Relaxed structures from a DFT study of the fcc Cu(111) / 6.8 O atoms per nm² / hcp Ru(0001) junction

They can include metastable forms and reference structures, such as a clean host or a free molecule. Learned potentials proposed many of the starting structures, and made any amorphous part.

One of the parted halves (Cu52O2), relaxed in r2SCAN with the first 26 atoms held:
54
Lattice="9.2423 0 0 -4.6212 8.0041 0 0 0 33" pbc="T T F"
Cu 5.332 0.205 6.5
Cu 2.844 0.821 6.5
Cu 0.355 1.437 6.5
Cu 7.109 2.052 6.5
Cu 4.621 2.668 6.5
Cu 2.133 3.284 6.5
Cu -0.355 3.899 6.5
Cu 6.399 4.515 6.5
Cu 3.91 5.131 6.5
Cu 1.422 5.747 6.5
Cu -1.066 6.362 6.5
Cu -3.555 6.978 6.5
Cu 3.199 7.594 6.5
Cu 1.422 0.41 8.544
Cu 8.176 1.026 8.544
Cu 5.688 1.642 8.544
Cu 3.199 2.258 8.544
Cu 0.711 2.873 8.544
Cu -1.777 3.489 8.544
Cu 4.977 4.105 8.544
Cu 2.488 4.72 8.544
Cu 0 5.336 8.544
Cu -2.488 5.952 8.544
Cu 4.266 6.567 8.544
Cu 1.777 7.183 8.544
Cu -0.711 7.799 8.544
Cu 3.56 3.681 10.548
Cu 2.843 6.152 10.541
Cu 0.351 6.759 10.55
Cu 6.768 0.632 10.578
Cu 4.251 1.219 10.589
Cu 1.776 1.838 10.575
Cu -0.709 2.456 10.599
Cu 6.051 3.076 10.567
Cu 1.044 4.295 10.588
Cu -1.435 4.918 10.576
Cu 5.343 5.542 10.612
Cu -2.145 7.388 10.583
Cu 4.62 8 10.57
Cu -1.018 6.372 12.543
Cu 5.347 0.182 12.56
Cu 0.333 1.463 12.609
Cu 4.596 2.662 12.557
Cu 2.158 3.32 12.556
Cu 3.88 5.124 12.562
Cu 1.435 5.746 12.571
Cu 3.154 7.557 12.554
Cu 2.933 0.832 12.691
Cu 7.079 1.973 12.66
Cu -0.292 3.931 12.668
Cu 6.326 4.558 12.671
Cu -3.593 6.905 12.677
O 1.417 0.405 13.704
O -1.798 3.488 13.698

One of the parted halves (Cu11O3Ru60), relaxed in r2SCAN with the first 24 atoms held:
74
Lattice="9.2423 0 0 -4.6212 8.0041 0 0 0 33" pbc="T T F"
Ru 4.149 0.511 23.6
Ru 8.77 0.511 23.6
Ru 1.839 1.845 23.6
Ru 6.46 1.845 23.6
Ru -0.472 3.179 23.6
Ru 4.149 3.179 23.6
Ru 1.839 4.513 23.6
Ru 6.46 4.513 23.6
Ru -0.472 5.847 23.6
Ru 4.149 5.847 23.6
Ru -2.782 7.181 23.6
Ru 1.839 7.181 23.6
Ru 1.069 0.511 25.746
Ru 5.69 0.511 25.746
Ru 3.379 1.845 25.746
Ru 8 1.845 25.746
Ru 1.069 3.179 25.746
Ru 5.69 3.179 25.746
Ru -1.242 4.513 25.746
Ru 3.379 4.513 25.746
Ru 1.069 5.847 25.746
Ru 5.69 5.847 25.746
Ru -1.242 7.181 25.746
Ru 3.379 7.181 25.746
O 5.041 2.047 14.076
O -1.376 6.938 14.055
Cu 4.148 0.493 14.454
Cu 6.596 1.705 15.034
Cu 3.966 3.222 15.031
Cu -0.269 5.819 15.031
Cu -2.9 7.339 15.029
Cu 8.774 0.5 15.098
Cu 1.809 1.863 15.131
Cu -0.334 3.078 15.098
Cu 1.835 4.506 15.098
Cu 4.001 5.91 15.098
Cu 1.878 7.159 15.131
O 6.471 4.519 15.938
Ru -1.19 4.513 17.149
Ru 5.676 5.883 17.149
Ru 1.066 0.501 17.224
Ru 5.672 0.524 17.213
Ru 3.41 1.829 17.211
Ru 8.013 1.816 17.201
Ru 5.676 3.144 17.155
Ru 1.075 3.183 17.239
Ru 3.359 4.502 17.2
Ru 1.073 5.835 17.226
Ru -1.209 7.226 17.196
Ru 3.391 7.183 17.238
Ru 4.157 0.514 19.296
Ru 8.781 0.508 19.32
Ru 1.852 1.843 19.288
Ru 6.462 1.854 19.275
Ru -0.475 3.192 19.281
Ru 4.164 3.18 19.276
Ru 1.84 4.515 19.32
Ru 6.463 4.51 19.313
Ru -0.476 5.841 19.269
Ru 4.172 5.845 19.281
Ru -2.778 7.17 19.269
Ru 1.84 7.187 19.289
Ru 1.078 0.51 21.448
Ru 1.07 3.178 21.448
Ru 1.071 5.849 21.448
Ru 3.387 7.177 21.448
Ru 5.695 0.515 21.451
Ru 3.389 1.846 21.451
Ru 8.008 1.844 21.463
Ru 5.696 3.18 21.459
Ru -1.235 4.514 21.46
Ru 3.383 4.515 21.463
Ru 5.696 5.848 21.46
Ru -1.233 7.186 21.468

One of the parted halves (Cu63), relaxed in r2SCAN with the first 26 atoms held:
63
Lattice="9.2423 0 0 -4.6212 8.0041 0 0 0 33" pbc="T T F"
Cu 5.332 0.205 6.5
Cu 2.844 0.821 6.5
Cu 0.355 1.437 6.5
Cu 7.109 2.052 6.5
Cu 4.621 2.668 6.5
Cu 2.133 3.284 6.5
Cu -0.355 3.899 6.5
Cu 6.399 4.515 6.5
Cu 3.91 5.131 6.5
Cu 1.422 5.747 6.5
Cu -1.066 6.362 6.5
Cu -3.555 6.978 6.5
Cu 3.199 7.594 6.5
Cu 1.422 0.41 8.544
Cu 8.176 1.026 8.544
Cu 5.688 1.642 8.544
Cu 3.199 2.258 8.544
Cu 0.711 2.873 8.544
Cu -1.777 3.489 8.544
Cu 4.977 4.105 8.544
Cu 2.488 4.72 8.544
Cu 0 5.336 8.544
Cu -2.488 5.952 8.544
Cu 4.266 6.567 8.544
Cu 1.777 7.183 8.544
Cu -0.711 7.799 8.544
Cu 6.752 0.624 10.577
Cu 4.258 1.233 10.573
Cu 1.771 1.843 10.572
Cu -0.718 2.462 10.584
Cu 6.046 3.082 10.587
Cu 3.549 3.695 10.571
Cu 1.052 4.306 10.569
Cu -1.43 4.921 10.598
Cu 5.338 5.535 10.586
Cu 2.838 6.154 10.572
Cu 0.343 6.772 10.569
Cu -2.137 7.379 10.58
Cu -4.614 7.996 10.581
Cu 5.332 0.201 12.588
Cu 2.829 0.804 12.597
Cu 0.337 1.442 12.601
Cu 4.625 2.666 12.596
Cu 2.125 3.288 12.588
Cu -0.394 3.9 12.647
Cu 3.918 5.142 12.598
Cu 1.417 5.746 12.583
Cu -1.095 6.345 12.64
Cu 3.192 7.601 12.589
Cu 7.111 2.09 12.654
Cu 6.404 4.516 12.685
Cu -3.531 6.945 12.654
Cu 1.402 0.442 14.593
Cu 8.18 0.991 14.596
Cu 5.658 1.626 14.592
Cu 3.18 2.234 14.62
Cu 0.735 2.872 14.587
Cu 4.848 4.066 14.575
Cu 2.472 4.723 14.623
Cu 0.088 5.371 14.57
Cu 4.217 6.566 14.593
Cu 1.773 7.205 14.624
Cu -0.702 7.818 14.584

One of the parted halves (O5Ru60), relaxed in r2SCAN with the first 24 atoms held:
65
Lattice="9.2423 0 0 -4.6212 8.0041 0 0 0 33" pbc="T T F"
Ru 4.149 0.511 23.6
Ru 8.77 0.511 23.6
Ru 1.839 1.845 23.6
Ru 6.46 1.845 23.6
Ru -0.472 3.179 23.6
Ru 4.149 3.179 23.6
Ru 1.839 4.513 23.6
Ru 6.46 4.513 23.6
Ru -0.472 5.847 23.6
Ru 4.149 5.847 23.6
Ru -2.782 7.181 23.6
Ru 1.839 7.181 23.6
Ru 1.069 0.511 25.746
Ru 5.69 0.511 25.746
Ru 3.379 1.845 25.746
Ru 8 1.845 25.746
Ru 1.069 3.179 25.746
Ru 5.69 3.179 25.746
Ru -1.242 4.513 25.746
Ru 3.379 4.513 25.746
Ru 1.069 5.847 25.746
Ru 5.69 5.847 25.746
Ru -1.242 7.181 25.746
Ru 3.379 7.181 25.746
O 2.613 5.853 15.818
O 4.215 0.43 15.962
O 1.8 1.742 15.956
O -0.537 3.089 15.953
O 6.364 4.53 15.962
Ru 3.403 1.879 17.128
Ru 1.063 3.164 17.126
Ru -1.216 4.544 17.129
Ru 3.375 7.166 17.139
Ru 1.017 0.396 17.168
Ru 5.75 0.546 17.184
Ru 7.928 1.741 17.169
Ru 5.633 3.175 17.193
Ru 3.322 4.548 17.206
Ru 1.131 5.818 17.202
Ru 5.693 5.914 17.182
Ru -1.216 7.126 17.193
Ru 4.138 0.52 19.316
Ru 8.782 0.533 19.314
Ru 1.846 1.85 19.309
Ru 6.461 1.852 19.272
Ru -0.471 3.188 19.31
Ru 4.153 3.165 19.295
Ru 1.826 4.493 19.283
Ru 6.473 4.509 19.316
Ru -0.487 5.845 19.298
Ru 4.164 5.854 19.288
Ru -2.778 7.185 19.272
Ru 1.838 7.196 19.287
Ru 5.693 0.521 21.447
Ru 1.071 3.176 21.45
Ru 5.702 5.851 21.446
Ru 3.386 7.186 21.424
Ru 1.076 0.508 21.481
Ru 3.38 1.85 21.454
Ru 7.998 1.848 21.482
Ru 5.689 3.185 21.494
Ru -1.233 4.514 21.454
Ru 3.38 4.511 21.472
Ru 1.072 5.844 21.472
Ru -1.231 7.181 21.492

One of the parted halves (Cu63O), relaxed in r2SCAN with the first 26 atoms held:
64
Lattice="9.2423 0 0 -4.6212 8.0041 0 0 0 33" pbc="T T F"
Cu 5.332 0.205 6.5
Cu 2.844 0.821 6.5
Cu 0.355 1.437 6.5
Cu 7.109 2.052 6.5
Cu 4.621 2.668 6.5
Cu 2.133 3.284 6.5
Cu -0.355 3.899 6.5
Cu 6.399 4.515 6.5
Cu 3.91 5.131 6.5
Cu 1.422 5.747 6.5
Cu -1.066 6.362 6.5
Cu -3.555 6.978 6.5
Cu 3.199 7.594 6.5
Cu 1.422 0.41 8.544
Cu 8.176 1.026 8.544
Cu 5.688 1.642 8.544
Cu 3.199 2.258 8.544
Cu 0.711 2.873 8.544
Cu -1.777 3.489 8.544
Cu 4.977 4.105 8.544
Cu 2.488 4.72 8.544
Cu 0 5.336 8.544
Cu -2.488 5.952 8.544
Cu 4.266 6.567 8.544
Cu 1.777 7.183 8.544
Cu -0.711 7.799 8.544
Cu 6.749 0.619 10.583
Cu 4.263 1.23 10.575
Cu 1.774 1.839 10.572
Cu -0.718 2.46 10.578
Cu 6.047 3.083 10.582
Cu 3.549 3.694 10.569
Cu 1.051 4.311 10.563
Cu -1.425 4.921 10.599
Cu 5.34 5.535 10.584
Cu 2.834 6.155 10.576
Cu 0.345 6.776 10.576
Cu -2.135 7.382 10.581
Cu 4.617 7.985 10.584
Cu 5.32 0.201 12.617
Cu 2.846 0.8 12.616
Cu 0.338 1.426 12.574
Cu 7.112 2.086 12.639
Cu 4.623 2.675 12.587
Cu 2.115 3.296 12.569
Cu -0.384 3.892 12.644
Cu 3.922 5.15 12.589
Cu 1.408 5.751 12.601
Cu -1.085 6.345 12.645
Cu -3.521 6.946 12.644
Cu 3.16 7.592 12.623
Cu 6.417 4.514 12.675
Cu 1.39 0.454 14.583
Cu 8.195 1.001 14.579
Cu 5.676 1.686 14.562
Cu 3.178 2.259 14.601
Cu 0.734 2.842 14.563
Cu 4.872 4.086 14.568
Cu 2.504 4.691 14.588
Cu 0.07 5.236 14.621
Cu 4.235 6.57 14.581
Cu 1.814 7.24 14.735
Cu -0.795 7.87 14.685
O 0.264 6.731 15.695

One of the parted halves (O4Ru60), relaxed in r2SCAN with the first 24 atoms held:
64
Lattice="9.2423 0 0 -4.6212 8.0041 0 0 0 33" pbc="T T F"
Ru 4.149 0.511 23.6
Ru 8.77 0.511 23.6
Ru 1.839 1.845 23.6
Ru 6.46 1.845 23.6
Ru -0.472 3.179 23.6
Ru 4.149 3.179 23.6
Ru 1.839 4.513 23.6
Ru 6.46 4.513 23.6
Ru -0.472 5.847 23.6
Ru 4.149 5.847 23.6
Ru -2.782 7.181 23.6
Ru 1.839 7.181 23.6
Ru 1.069 0.511 25.746
Ru 5.69 0.511 25.746
Ru 3.379 1.845 25.746
Ru 8 1.845 25.746
Ru 1.069 3.179 25.746
Ru 5.69 3.179 25.746
Ru -1.242 4.513 25.746
Ru 3.379 4.513 25.746
Ru 1.069 5.847 25.746
Ru 5.69 5.847 25.746
Ru -1.242 7.181 25.746
Ru 3.379 7.181 25.746
O 2.62 5.857 15.819
O 4.207 0.448 15.942
O 1.731 1.827 15.985
O 6.5 4.521 16.004
Ru 3.413 1.893 17.124
Ru 3.395 7.167 17.13
Ru 0.989 0.418 17.162
Ru 5.743 0.554 17.171
Ru 1.002 3.199 17.17
Ru 5.679 3.162 17.182
Ru -1.126 4.519 17.166
Ru 3.339 4.555 17.217
Ru 1.11 5.764 17.167
Ru 5.703 5.919 17.166
Ru -1.208 7.157 17.191
Ru 7.961 1.776 17.261
Ru 4.147 0.521 19.313
Ru 8.786 0.52 19.324
Ru 1.855 1.846 19.323
Ru 6.448 1.85 19.279
Ru -0.467 3.191 19.279
Ru 4.16 3.159 19.279
Ru 1.828 4.5 19.29
Ru 6.462 4.511 19.339
Ru -0.488 5.84 19.297
Ru 4.169 5.857 19.286
Ru -2.784 7.184 19.254
Ru 1.839 7.194 19.277
Ru 1.072 5.842 21.45
Ru 3.384 7.181 21.426
Ru 1.078 0.508 21.467
Ru 5.692 0.515 21.451
Ru 3.384 1.85 21.461
Ru 7.999 1.845 21.49
Ru 1.072 3.174 21.451
Ru 5.693 3.184 21.483
Ru -1.234 4.515 21.45
Ru 3.386 4.511 21.469
Ru 5.703 5.855 21.452
Ru -1.233 7.185 21.493

One of the parted halves (Cu52O2), relaxed in r2SCAN with the first 26 atoms held:
54
Lattice="9.2423 0 0 -4.6212 8.0041 0 0 0 33" pbc="T T F"
Cu 5.332 0.205 6.5
Cu 2.844 0.821 6.5
Cu 0.355 1.437 6.5
Cu 7.109 2.052 6.5
Cu 4.621 2.668 6.5
Cu 2.133 3.284 6.5
Cu -0.355 3.899 6.5
Cu 6.399 4.515 6.5
Cu 3.91 5.131 6.5
Cu 1.422 5.747 6.5
Cu -1.066 6.362 6.5
Cu -3.555 6.978 6.5
Cu 3.199 7.594 6.5
Cu 1.422 0.41 8.544
Cu 8.176 1.026 8.544
Cu 5.688 1.642 8.544
Cu 3.199 2.258 8.544
Cu 0.711 2.873 8.544
Cu -1.777 3.489 8.544
Cu 4.977 4.105 8.544
Cu 2.488 4.72 8.544
Cu 0 5.336 8.544
Cu -2.488 5.952 8.544
Cu 4.266 6.567 8.544
Cu 1.777 7.183 8.544
Cu -0.711 7.799 8.544
Cu -0.706 2.447 10.548
Cu -1.423 4.918 10.541
Cu 5.327 5.525 10.549
Cu 6.752 0.604 10.575
Cu 4.267 1.221 10.6
Cu 1.784 1.841 10.567
Cu 6.02 3.061 10.588
Cu 3.541 3.683 10.576
Cu 1.077 4.307 10.612
Cu 2.832 6.154 10.583
Cu 0.355 6.766 10.57
Cu -2.119 7.402 10.578
Cu 4.606 7.989 10.589
Cu 3.959 5.135 12.543
Cu 5.31 0.227 12.608
Cu 0.329 1.426 12.556
Cu 7.135 2.084 12.556
Cu -0.385 3.888 12.562
Cu 6.412 4.51 12.571
Cu -1.111 6.322 12.554
Cu -3.54 6.951 12.561
Cu 2.813 0.738 12.661
Cu 4.685 2.694 12.668
Cu 2.06 3.322 12.67
Cu 1.384 5.669 12.677
Cu 3.288 7.599 12.691
O 3.179 2.252 13.698
O 1.772 7.173 13.704

One of the parted halves (Cu11O3Ru60), relaxed in r2SCAN with the first 24 atoms held:
74
Lattice="9.2423 0 0 -4.6212 8.0041 0 0 0 33" pbc="T T F"
Ru 4.149 0.511 23.6
Ru 8.77 0.511 23.6
Ru 1.839 1.845 23.6
Ru 6.46 1.845 23.6
Ru -0.472 3.179 23.6
Ru 4.149 3.179 23.6
Ru 1.839 4.513 23.6
Ru 6.46 4.513 23.6
Ru -0.472 5.847 23.6
Ru 4.149 5.847 23.6
Ru -2.782 7.181 23.6
Ru 1.839 7.181 23.6
Ru 1.069 0.511 25.746
Ru 5.69 0.511 25.746
Ru 3.379 1.845 25.746
Ru 8 1.845 25.746
Ru 1.069 3.179 25.746
Ru 5.69 3.179 25.746
Ru -1.242 4.513 25.746
Ru 3.379 4.513 25.746
Ru 1.069 5.847 25.746
Ru 5.69 5.847 25.746
Ru -1.242 7.181 25.746
Ru 3.379 7.181 25.746
O 4.962 1.912 14.081
O 0.227 4.514 14.08
Cu 4.133 0.494 14.994
Cu 6.562 1.702 15.022
Cu -0.391 3.022 15.02
Cu 3.991 3.193 15.02
Cu 1.869 4.522 14.996
Cu -0.397 5.994 15.02
Cu 8.801 0.465 15.084
Cu 1.82 1.812 15.149
Cu 4.028 5.923 15.095
Cu 1.883 7.185 15.148
Cu -2.782 7.327 15.096
O 6.469 4.505 15.93
Ru 1.069 0.505 17.236
Ru 5.689 0.525 17.232
Ru 3.4 1.842 17.23
Ru 8.024 1.816 17.17
Ru 5.679 3.149 17.166
Ru 1.066 3.193 17.233
Ru -1.199 4.512 17.162
Ru 3.337 4.504 17.159
Ru 1.071 5.834 17.233
Ru 5.68 5.873 17.156
Ru -1.204 7.219 17.159
Ru 3.393 7.184 17.236
Ru 4.156 0.514 19.313
Ru 8.777 0.51 19.315
Ru 1.848 1.848 19.286
Ru 6.464 1.857 19.282
Ru -0.477 3.187 19.28
Ru 4.163 3.186 19.277
Ru 1.841 4.513 19.313
Ru 6.468 4.509 19.306
Ru -0.479 5.842 19.275
Ru 4.168 5.843 19.281
Ru -2.78 7.168 19.28
Ru 1.84 7.181 19.287
Ru 1.077 0.508 21.447
Ru 5.697 0.515 21.449
Ru 3.387 1.849 21.449
Ru 1.069 3.179 21.449
Ru 1.069 5.848 21.449
Ru 3.387 7.177 21.447
Ru 8.007 1.843 21.466
Ru 5.694 3.18 21.459
Ru -1.236 4.515 21.46
Ru 3.383 4.514 21.465
Ru 5.695 5.847 21.457
Ru -1.237 7.183 21.465
